Relaxed structures: BaZrO3/Ba0.5Sr0.5ZrO3 on LaLuO3(001)

Each layer is strained to the substrate's lattice, and an alloy is one ordered cell. In a superlattice, the layers' middles were held while the interfaces relaxed.

Bulk BaZrO3, strained in its (001) plane, started from a⁻a⁻c⁺ tilts (BaZrO3), relaxed in r2SCAN:
{"group": "Imma", "cell": {"a": 5.915, "b": 8.432, "c": 5.915}, "sites": [["Ba", "4e", 0, 0.25, 0.4997], ["O", "4e", 0, 0.25, 0.9862], ["O", "8g", 0.25, 0.007, 0.25], ["Zr", "4a", 0, 0, 0]]}

Bulk Ba0.5Sr0.5ZrO3, strained in its (001) plane, started from a⁻a⁻c⁻ tilts (Ba0.5Sr0.5ZrO3), relaxed in r2SCAN:
{"group": "P2/c", "cell": {"a": 5.915, "b": 5.915, "c": 8.277, "beta": 90.01}, "sites": [["Ba", "2e", 0, 0.4968, 0.25], ["O", "2e", 0, 0.0512, 0.75], ["O", "2f", 0.5, 0.4355, 0.75], ["O", "4g", 0.2529, 0.2474, 0.0304], ["O", "4g", 0.2541, 0.2462, 0.4696], ["Sr", "2f", 0.5, 0.004, 0.25], ["Zr", "2a", 0, 0, 0], ["Zr", "2b", 0.5, 0.5, 0]]}

A superlattice of the two layers (18 Ba, 72 O, 6 Sr and 24 Zr atoms), relaxed in r2SCAN:
120
Lattice="5.915 0 0 0 5.915 0 0 -0.0005 50.2119" pbc="T T T"
O 4.382 1.404 0.012
Zr 2.965 2.939 -0.004
Zr 0.019 5.903 -0.005
O 4.55 4.324 0.232
O 0.181 0.233 2.07
O 2.695 2.81 2.07
Sr 0.053 2.887 2.068
Ba 2.986 5.883 2.052
O 4.593 4.28 3.837
O 4.32 1.356 4.112
Zr 2.966 2.958 4.142
Zr 0 5.91 4.141
O 1.601 4.553 4.171
O 1.333 1.626 4.433
Ba 2.93 0.036 6.213
Sr 5.88 3.018 6.213
O 3.254 3.119 6.214
O 5.709 5.658 6.214
O 1.348 1.61 7.972
O 1.578 4.536 8.248
Zr 0 0 8.286
O 4.337 1.379 8.324
Zr 2.958 2.957 8.286
O 4.567 4.305 8.6
O 0.213 0.255 10.358
O 2.658 2.793 10.358
Sr 0.034 2.897 10.358
Ba 2.984 5.881 10.358
O 4.567 4.305 12.115
Zr 0 0 12.429
O 4.337 1.379 12.391
Zr 2.958 2.958 12.429
O 1.578 4.536 12.467
O 1.348 1.61 12.743
Ba 2.931 0.034 14.501
Sr 5.881 3.018 14.501
O 3.257 3.122 14.501
O 5.702 5.66 14.501
O 1.348 1.61 16.265
O 1.578 4.537 16.54
Zr 5.914 0.001 16.576
O 4.336 1.38 16.609
Zr 2.959 2.958 16.576
O 4.567 4.306 16.891
O 0.201 0.258 18.652
O 2.667 2.799 18.652
Sr 0.035 2.899 18.654
Ba 2.985 5.878 18.653
O 4.587 4.288 20.443
Zr 0 0.007 20.729
O 4.311 1.362 20.702
Zr 2.948 2.957 20.729
O 1.602 4.568 20.754
O 1.318 1.642 21.029
Ba 2.926 0.03 22.823
Sr 5.857 3.025 22.807
O 3.214 3.106 22.804
O 5.742 5.69 22.805
O 1.363 1.598 24.655
Zr 5.896 0.01 24.884
O 4.354 1.418 24.905
Zr 2.95 2.976 24.883
O 1.543 4.521 24.871
O 4.497 4.379 25.074
O 0.102 0.092 26.996
O 2.854 2.874 26.996
Ba 5.906 2.962 26.995
Ba 2.959 5.91 27.01
O 4.365 4.508 29.027
Zr 0.007 0.006 29.108
O 4.51 1.553 29.101
Zr 2.95 2.95 29.108
O 1.404 4.362 29.114
O 1.558 1.4 29.197
O 2.984 2.984 31.221
Ba 5.914 2.957 31.22
Ba 2.962 5.91 31.223
O 5.885 5.893 31.221
Zr 0 0 33.335
O 4.348 1.39 33.335
O 1.391 1.567 33.335
Zr 2.958 2.957 33.335
O 4.524 4.348 33.335
O 1.567 4.524 33.335
O 0.001 0 35.445
Ba 2.958 0 35.445
Ba 0 2.957 35.445
O 2.957 2.957 35.445
Zr 0 0 37.554
O 1.567 1.39 37.554
O 4.524 1.567 37.554
Zr 2.958 2.957 37.554
O 1.391 4.348 37.554
O 4.348 4.524 37.554
Ba 2.957 0 39.664
O 5.914 0 39.664
Ba 0 2.957 39.664
O 2.958 2.957 39.664
O 1.391 1.567 41.738
Zr 0.004 0.004 41.774
O 4.351 1.395 41.777
Zr 2.953 2.954 41.774
O 4.517 4.355 41.807
O 1.563 4.522 41.771
O 0.052 0.042 43.883
Ba 2.956 0.001 43.88
O 2.907 2.912 43.883
Ba 5.914 2.958 43.883
O 4.37 4.502 45.88
O 4.5 1.541 45.983
Zr 2.964 2.962 45.992
O 1.417 4.374 46.001
Zr 5.91 5.909 45.992
O 1.539 1.418 46.094
Ba 2.956 0.001 48.086
Ba 0.008 2.949 48.1
O 3.073 3.052 48.1
O 5.802 5.816 48.1
O 1.426 1.532 50.007
O 1.56 4.497 50.185
